Relaxed structures from a DFT study of SiMe3(NMe2) adsorbed on Ru(0001), with a quarter layer of O in hcp hollows (2×2)

They can include metastable forms and reference structures, such as a clean host or a free molecule. Learned potentials proposed many of the starting structures, and made any amorphous part.

A slab (C5H15NO4Ru64Si), relaxed in r2SCAN+rVV10 with the first 32 atoms held:
90
Lattice="10.788 0 0 -5.394 9.3427 0 0 0 28" pbc="T T F"
Ru 0 1.557 5
Ru 2.697 1.557 5
Ru 5.394 1.557 5
Ru 8.091 1.557 5
Ru -1.349 3.893 5
Ru 1.349 3.893 5
Ru 4.045 3.893 5
Ru 6.743 3.893 5
Ru -2.697 6.229 5
Ru 0 6.229 5
Ru 2.697 6.229 5
Ru 5.394 6.229 5
Ru -4.045 8.564 5
Ru -1.349 8.564 5
Ru 1.349 8.564 5
Ru 4.045 8.564 5
Ru 1.349 0.779 7.126
Ru 4.045 0.779 7.126
Ru 6.743 0.779 7.126
Ru 9.44 0.779 7.126
Ru 0 3.114 7.126
Ru 2.697 3.114 7.126
Ru 5.394 3.114 7.126
Ru 8.091 3.114 7.126
Ru -1.349 5.45 7.126
Ru 1.349 5.45 7.126
Ru 4.045 5.45 7.126
Ru 6.743 5.45 7.126
Ru -2.697 7.786 7.126
Ru 0 7.786 7.126
Ru 2.697 7.786 7.126
Ru 5.394 7.786 7.126
Ru 0.007 1.553 9.214
Ru 5.401 1.553 9.215
Ru -2.691 6.225 9.216
Ru 2.704 6.225 9.214
Ru 2.704 1.524 9.27
Ru 8.095 1.527 9.273
Ru -1.321 3.903 9.272
Ru 1.321 3.91 9.262
Ru 4.077 3.905 9.268
Ru 6.717 3.907 9.273
Ru 0.005 6.2 9.271
Ru 5.399 6.199 9.275
Ru -4.018 8.573 9.274
Ru -1.374 8.579 9.27
Ru 1.377 8.576 9.272
Ru 4.02 8.579 9.269
Ru 2.691 3.116 11.279
Ru 8.091 3.114 11.271
Ru 0 7.787 11.266
Ru 5.392 7.785 11.267
Ru 1.429 0.722 11.359
Ru 3.975 0.728 11.358
Ru 6.824 0.73 11.368
Ru 9.361 0.733 11.362
Ru -0.004 3.204 11.35
Ru 5.398 3.202 11.361
Ru -1.265 5.405 11.36
Ru 1.27 5.414 11.354
Ru 4.133 5.407 11.36
Ru 6.668 5.407 11.367
Ru -2.697 7.872 11.366
Ru 2.696 7.873 11.366
O 0.007 1.555 12.489
O 5.393 1.557 12.502
O -2.686 6.221 12.503
O 2.704 6.22 12.502
H 2.512 2.99 13.156
H -1.45 3.442 13.888
H 0.561 5.673 14.225
H 1.703 0.827 14.274
C 2.672 3.312 14.279
H 2.7 4.399 14.267
H 3.658 2.888 14.495
H 9.356 1.993 14.894
C -1.352 3.082 14.92
N 1.649 2.781 15.071
C 1.727 1.341 15.245
C 0.513 5.478 15.301
H 8.589 3.474 15.49
Si 0.255 3.673 15.671
H -0.338 6.043 15.69
H 0.883 0.978 15.832
H 2.655 1.058 15.754
H 1.42 5.883 15.758
C 0.184 3.377 17.516
H 0.045 2.321 17.757
H 1.1 3.715 18.006
H -0.655 3.923 17.954

A slab (C5H15NO4Ru64Si), relaxed in r2SCAN+rVV10 with the first 32 atoms held:
90
Lattice="10.788 0 0 -5.394 9.3427 0 0 0 28" pbc="T T F"
Ru 0 1.557 5
Ru 2.697 1.557 5
Ru 5.394 1.557 5
Ru 8.091 1.557 5
Ru -1.349 3.893 5
Ru 1.349 3.893 5
Ru 4.045 3.893 5
Ru 6.743 3.893 5
Ru -2.697 6.229 5
Ru 0 6.229 5
Ru 2.697 6.229 5
Ru 5.394 6.229 5
Ru -4.045 8.564 5
Ru -1.349 8.564 5
Ru 1.349 8.564 5
Ru 4.045 8.564 5
Ru 1.349 0.779 7.126
Ru 4.045 0.779 7.126
Ru 6.743 0.779 7.126
Ru 9.44 0.779 7.126
Ru 0 3.114 7.126
Ru 2.697 3.114 7.126
Ru 5.394 3.114 7.126
Ru 8.091 3.114 7.126
Ru -1.349 5.45 7.126
Ru 1.349 5.45 7.126
Ru 4.045 5.45 7.126
Ru 6.743 5.45 7.126
Ru -2.697 7.786 7.126
Ru 0 7.786 7.126
Ru 2.697 7.786 7.126
Ru 5.394 7.786 7.126
Ru 5.392 1.548 9.226
Ru 0.01 1.551 9.217
Ru -2.691 6.229 9.216
Ru 2.703 6.225 9.212
Ru 2.713 1.527 9.289
Ru 8.103 1.527 9.262
Ru -1.316 3.905 9.267
Ru 1.325 3.905 9.274
Ru 4.069 3.901 9.27
Ru 6.722 3.911 9.257
Ru 0.005 6.202 9.278
Ru 5.398 6.197 9.263
Ru -4.018 8.577 9.255
Ru -1.369 8.588 9.28
Ru 1.373 8.572 9.27
Ru 4.018 8.58 9.262
Ru 1.402 0.717 11.335
Ru 6.844 0.733 11.343
Ru 2.694 3.119 11.302
Ru 8.091 3.114 11.257
Ru 5.417 3.216 11.329
Ru -2.716 7.843 11.329
Ru -0.002 7.784 11.279
Ru 5.387 7.784 11.251
Ru 9.363 0.732 11.365
Ru -0.01 3.199 11.357
Ru -1.262 5.396 11.362
Ru 1.268 5.41 11.359
Ru 4.131 5.416 11.351
Ru 6.662 5.403 11.36
Ru 2.697 7.869 11.36
Ru 3.94 0.705 11.489
O 0.009 1.557 12.511
O 5.471 1.601 12.464
O -2.689 6.2 12.502
O 2.703 6.22 12.503
H 3.422 3.419 13.194
H 1.823 2.632 13.691
H -0.659 7.84 13.761
H -3.045 8.024 13.853
C 2.76 3.081 14.034
N 3.689 0.294 14.134
H 1.572 0.226 14.239
H 0.37 9.235 14.182
C -0.574 8.738 14.398
H 6.074 2.635 14.478
C -2.959 8.934 14.452
H 2.513 4 14.571
Si 3.756 1.854 15.029
C 5.491 2.432 15.374
H -0.566 8.384 15.44
H -2.99 8.633 15.507
H 6.036 1.707 15.984
H 5.427 3.357 15.956
H 1.847 1.444 16.608
C 2.917 1.64 16.691
H 3.365 0.83 17.273
H 3.043 2.56 17.267

A slab (C5H15NO4Ru64Si), relaxed in r2SCAN+rVV10 with the first 32 atoms held:
90
Lattice="10.788 0 0 -5.394 9.3427 0 0 0 28" pbc="T T F"
Ru 0 1.557 5
Ru 2.697 1.557 5
Ru 5.394 1.557 5
Ru 8.091 1.557 5
Ru -1.349 3.893 5
Ru 1.349 3.893 5
Ru 4.045 3.893 5
Ru 6.743 3.893 5
Ru -2.697 6.229 5
Ru 0 6.229 5
Ru 2.697 6.229 5
Ru 5.394 6.229 5
Ru -4.045 8.564 5
Ru -1.349 8.564 5
Ru 1.349 8.564 5
Ru 4.045 8.564 5
Ru 1.349 0.779 7.126
Ru 4.045 0.779 7.126
Ru 6.743 0.779 7.126
Ru 9.44 0.779 7.126
Ru 0 3.114 7.126
Ru 2.697 3.114 7.126
Ru 5.394 3.114 7.126
Ru 8.091 3.114 7.126
Ru -1.349 5.45 7.126
Ru 1.349 5.45 7.126
Ru 4.045 5.45 7.126
Ru 6.743 5.45 7.126
Ru -2.697 7.786 7.126
Ru 0 7.786 7.126
Ru 2.697 7.786 7.126
Ru 5.394 7.786 7.126
Ru 0.015 1.548 9.226
Ru 5.398 1.551 9.215
Ru -2.691 6.228 9.215
Ru 2.705 6.224 9.212
Ru 2.693 1.525 9.286
Ru 8.091 1.527 9.263
Ru -1.324 3.907 9.261
Ru 1.327 3.906 9.268
Ru 4.073 3.902 9.277
Ru 6.713 3.909 9.265
Ru 0.006 6.197 9.264
Ru 5.399 6.201 9.28
Ru -4.021 8.585 9.283
Ru -1.373 8.581 9.255
Ru 1.379 8.575 9.265
Ru 4.024 8.577 9.267
Ru 3.997 0.721 11.336
Ru 9.348 0.737 11.345
Ru 2.698 3.117 11.303
Ru 8.09 3.114 11.258
Ru -0.021 3.213 11.333
Ru -2.679 7.848 11.334
Ru 0.007 7.783 11.254
Ru 5.395 7.784 11.279
Ru 6.827 0.727 11.366
Ru 5.406 3.199 11.357
Ru -1.262 5.399 11.36
Ru 1.27 5.42 11.351
Ru 4.136 5.405 11.362
Ru 6.665 5.401 11.363
Ru 2.697 7.87 11.361
Ru 1.456 0.704 11.461
O -0.051 1.592 12.468
O 5.398 1.556 12.511
O -2.694 6.204 12.503
O 2.705 6.22 12.502
H 1.964 3.368 13.197
H 3.587 2.617 13.681
H 6.065 7.87 13.792
H -2.33 8.016 13.9
C 2.654 3.071 14.03
N 1.743 0.287 14.233
H 3.858 0.204 14.298
H 5.061 9.261 14.267
H -0.649 2.537 14.539
H 2.904 4.009 14.532
C -4.791 8.743 14.465
C -2.4 8.915 14.517
Si 1.696 1.859 15.084
C -0.04 2.428 15.435
H -4.808 8.346 15.491
H -2.348 8.596 15.567
H 0.011 3.402 15.932
H -0.549 1.744 16.119
H 3.648 1.502 16.617
C 2.582 1.703 16.727
H 2.151 0.911 17.346
H 2.477 2.641 17.28

A slab (C5H15NO4Ru64Si), relaxed in r2SCAN+rVV10 with the first 32 atoms held:
90
Lattice="10.788 0 0 -5.394 9.3427 0 0 0 28" pbc="T T F"
Ru 0 1.557 5
Ru 2.697 1.557 5
Ru 5.394 1.557 5
Ru 8.091 1.557 5
Ru -1.349 3.893 5
Ru 1.349 3.893 5
Ru 4.045 3.893 5
Ru 6.743 3.893 5
Ru -2.697 6.229 5
Ru 0 6.229 5
Ru 2.697 6.229 5
Ru 5.394 6.229 5
Ru -4.045 8.564 5
Ru -1.349 8.564 5
Ru 1.349 8.564 5
Ru 4.045 8.564 5
Ru 1.349 0.779 7.126
Ru 4.045 0.779 7.126
Ru 6.743 0.779 7.126
Ru 9.44 0.779 7.126
Ru 0 3.114 7.126
Ru 2.697 3.114 7.126
Ru 5.394 3.114 7.126
Ru 8.091 3.114 7.126
Ru -1.349 5.45 7.126
Ru 1.349 5.45 7.126
Ru 4.045 5.45 7.126
Ru 6.743 5.45 7.126
Ru -2.697 7.786 7.126
Ru 0 7.786 7.126
Ru 2.697 7.786 7.126
Ru 5.394 7.786 7.126
Ru 0.007 1.563 9.225
Ru 5.4 1.554 9.212
Ru -2.688 6.224 9.216
Ru 2.701 6.224 9.215
Ru 2.703 1.532 9.271
Ru 8.096 1.532 9.271
Ru -1.315 3.896 9.287
Ru 1.318 3.9 9.28
Ru 4.072 3.902 9.278
Ru 6.72 3.907 9.274
Ru 0.004 6.199 9.257
Ru 5.4 6.195 9.268
Ru -4.014 8.57 9.263
Ru -1.375 8.581 9.263
Ru 1.377 8.577 9.265
Ru 4.019 8.574 9.258
Ru 1.439 0.715 11.346
Ru 9.364 0.709 11.331
Ru 2.697 3.117 11.279
Ru 8.087 3.115 11.303
Ru -1.267 5.432 11.336
Ru 1.287 5.434 11.333
Ru -0.002 7.792 11.253
Ru 5.394 7.786 11.258
Ru 3.973 0.737 11.361
Ru 6.816 0.721 11.352
Ru 5.388 3.204 11.359
Ru 4.135 5.402 11.362
Ru 6.664 5.417 11.357
Ru -2.695 7.875 11.365
Ru 2.697 7.878 11.36
Ru 0.01 3.239 11.467
O 0.002 1.481 12.465
O 5.405 1.557 12.503
O -2.691 6.221 12.51
O 2.723 6.235 12.501
H 8.233 2.346 13.192
H 8.076 4.125 13.684
H 2.301 3.641 13.788
H 0.976 5.639 13.891
C 8.152 3.089 14.029
N 0.236 3.686 14.211
H 1.595 2.072 14.25
H -0.747 5.561 14.286
H 10.265 0.487 14.531
H 7.219 2.835 14.537
C 1.574 3.141 14.452
C 0.231 5.125 14.503
Si -1.1 2.86 15.071
C 10.06 1.072 15.426
H 1.915 3.321 15.482
H 0.48 5.323 15.555
H 9.192 0.635 15.928
H 0.122 0.974 16.106
H -1.756 4.732 16.604
C -1.397 3.708 16.715
H 8.633 3.149 17.27
H -0.494 3.73 17.331

The free adsorbate (C5H15NSi), relaxed in r2SCAN+rVV10:
22
C5H15NSi
Si -0.035 0.627 0.147
C 0.74 0.612 1.856
H 1.772 0.253 1.819
H 0.76 1.612 2.296
H 0.189 -0.039 2.539
C 0.962 1.779 -0.936
H 0.951 2.79 -0.522
H 0.551 1.824 -1.947
H 2.009 1.478 -1.015
C -1.794 1.24 0.276
H -2.31 1.191 -0.685
H -1.795 2.284 0.599
H -2.38 0.677 1.005
C 1.206 -1.623 -0.823
N -0.053 -0.947 -0.581
C -1.134 -1.887 -0.37
H 2.006 -0.901 -0.994
H 1.138 -2.259 -1.714
H 1.508 -2.268 0.018
H -2.081 -1.365 -0.24
H -0.975 -2.53 0.511
H -1.235 -2.548 -1.239

A slab (C5H15NO4Ru64Si), relaxed in rev-vdW-DF2 with the first 32 atoms held:
90
Lattice="10.8452 0 0 -5.4226 9.3922 0 0 0 28.1484" pbc="T T F"
Ru 0 1.565 5.027
Ru 2.711 1.565 5.027
Ru 5.423 1.565 5.027
Ru 8.134 1.565 5.027
Ru -1.356 3.914 5.027
Ru 1.356 3.914 5.027
Ru 4.066 3.914 5.027
Ru 6.779 3.914 5.027
Ru -2.711 6.262 5.027
Ru 0 6.262 5.027
Ru 2.711 6.262 5.027
Ru 5.423 6.262 5.027
Ru -4.066 8.609 5.027
Ru -1.356 8.609 5.027
Ru 1.356 8.609 5.027
Ru 4.066 8.609 5.027
Ru 1.356 0.783 7.164
Ru 4.066 0.783 7.164
Ru 6.779 0.783 7.164
Ru 9.49 0.783 7.164
Ru 0 3.131 7.164
Ru 2.711 3.131 7.164
Ru 5.423 3.131 7.164
Ru 8.134 3.131 7.164
Ru -1.356 5.479 7.164
Ru 1.356 5.479 7.164
Ru 4.066 5.479 7.164
Ru 6.779 5.479 7.164
Ru -2.711 7.827 7.164
Ru 0 7.827 7.164
Ru 2.711 7.827 7.164
Ru 5.423 7.827 7.164
Ru 2.716 1.539 9.321
Ru 8.138 1.539 9.32
Ru 0.007 1.562 9.265
Ru 5.428 1.562 9.267
Ru -1.33 3.925 9.319
Ru 1.332 3.928 9.316
Ru 4.093 3.923 9.321
Ru 6.755 3.928 9.318
Ru 0.003 6.234 9.319
Ru 5.427 6.23 9.314
Ru -2.704 6.258 9.266
Ru 2.717 6.258 9.265
Ru -4.037 8.62 9.316
Ru -1.38 8.623 9.317
Ru 1.381 8.62 9.319
Ru 4.041 8.625 9.311
Ru 2.71 3.133 11.329
Ru 8.134 3.132 11.331
Ru -0.001 7.827 11.328
Ru 5.418 7.831 11.342
Ru 1.443 0.742 11.418
Ru 3.993 0.741 11.425
Ru 6.859 0.735 11.422
Ru 9.412 0.746 11.412
Ru -0.002 3.219 11.423
Ru 5.422 3.215 11.425
Ru -1.274 5.433 11.428
Ru 1.281 5.438 11.425
Ru 4.146 5.425 11.418
Ru 6.707 5.432 11.418
Ru -2.704 7.912 11.417
Ru 2.702 7.911 11.414
O 0.007 1.561 12.56
O 5.432 1.561 12.57
O -2.713 6.263 12.57
O 2.724 6.259 12.568
H 5.366 7.988 13.241
H 8.609 1.797 14.143
H 1.473 0.461 14.387
H 4.386 7.043 14.428
C 5.296 7.651 14.386
H 2.191 8.317 14.383
H 6.203 7.036 14.505
C 8.94 1.843 15.193
H -0.995 2.462 15.225
N 5.269 8.774 15.223
C 1.126 0.062 15.36
C 2.346 8.404 15.47
H -3.524 8.761 15.736
H 8.156 2.359 15.771
Si 9.216 0.121 15.881
H 2.451 7.389 15.883
H 1.43 8.845 15.894
H 1.044 0.906 16.059
C 9.463 0.234 17.741
H 10.327 0.862 18.006
H 8.575 0.68 18.216
H 4.198 8.63 18.18

A slab (C5H15NO4Ru64Si), relaxed in vdW-DF2 with the first 32 atoms held:
90
Lattice="11.1785 0 0 -5.5893 9.6809 0 0 0 29.0136" pbc="T T F"
Ru 0 1.613 5.181
Ru 2.795 1.613 5.181
Ru 5.589 1.613 5.181
Ru 8.384 1.613 5.181
Ru -1.398 4.034 5.181
Ru 1.398 4.034 5.181
Ru 4.191 4.034 5.181
Ru 6.987 4.034 5.181
Ru -2.795 6.455 5.181
Ru 0 6.455 5.181
Ru 2.795 6.455 5.181
Ru 5.589 6.455 5.181
Ru -4.191 8.874 5.181
Ru -1.398 8.874 5.181
Ru 1.398 8.874 5.181
Ru 4.191 8.874 5.181
Ru 1.398 0.807 7.384
Ru 4.191 0.807 7.384
Ru 6.987 0.807 7.384
Ru 9.782 0.807 7.384
Ru 0 3.227 7.384
Ru 2.795 3.227 7.384
Ru 5.589 3.227 7.384
Ru 8.384 3.227 7.384
Ru -1.398 5.647 7.384
Ru 1.398 5.647 7.384
Ru 4.191 5.647 7.384
Ru 6.987 5.647 7.384
Ru -2.795 8.068 7.384
Ru 0 8.068 7.384
Ru 2.795 8.068 7.384
Ru 5.589 8.068 7.384
Ru 0.008 1.609 9.545
Ru 5.595 1.61 9.543
Ru -2.79 6.451 9.542
Ru 2.801 6.45 9.542
Ru 2.795 1.579 9.613
Ru 8.385 1.579 9.607
Ru -1.368 4.049 9.606
Ru 4.223 4.048 9.612
Ru 1.369 4.051 9.607
Ru 6.955 4.052 9.605
Ru 0.004 6.419 9.607
Ru 5.594 6.421 9.613
Ru -4.164 8.892 9.613
Ru -1.426 8.892 9.599
Ru 1.429 8.888 9.608
Ru 4.163 8.89 9.605
Ru 2.793 3.228 11.682
Ru 8.382 3.228 11.666
Ru 0.001 8.067 11.664
Ru 5.589 8.068 11.675
Ru 1.502 0.741 11.799
Ru 4.114 0.748 11.764
Ru 7.082 0.749 11.783
Ru 9.685 0.757 11.771
Ru -0.011 3.332 11.764
Ru 5.595 3.328 11.775
Ru -1.301 5.592 11.78
Ru 1.306 5.602 11.775
Ru 4.293 5.595 11.779
Ru 6.899 5.595 11.78
Ru -2.79 8.162 11.767
Ru 2.792 8.167 11.779
O -0.012 1.618 12.889
O 5.587 1.61 12.912
O -2.789 6.447 12.911
O 2.802 6.445 12.908
H 2.463 3.191 14.006
H 6.258 8.397 14.602
H -2.489 8.43 14.717
H 3.936 2.661 14.858
C 2.933 3.072 14.999
H -0.412 2.614 15.133
H 10.905 0.062 15.258
H 3.946 0.171 15.341
N 1.827 0.325 15.347
H 3.031 4.075 15.424
C -4.96 9.151 15.403
C -2.521 9.216 15.479
Si 1.823 1.953 16.055
C 0.067 2.638 16.113
H 0.098 3.68 16.448
H 6.136 8.604 16.356
H -2.445 8.724 16.462
H -0.563 2.088 16.817
H 3.58 1.566 17.821
C 2.544 1.913 17.812
H 2.527 2.912 18.259
H 1.964 1.249 18.46
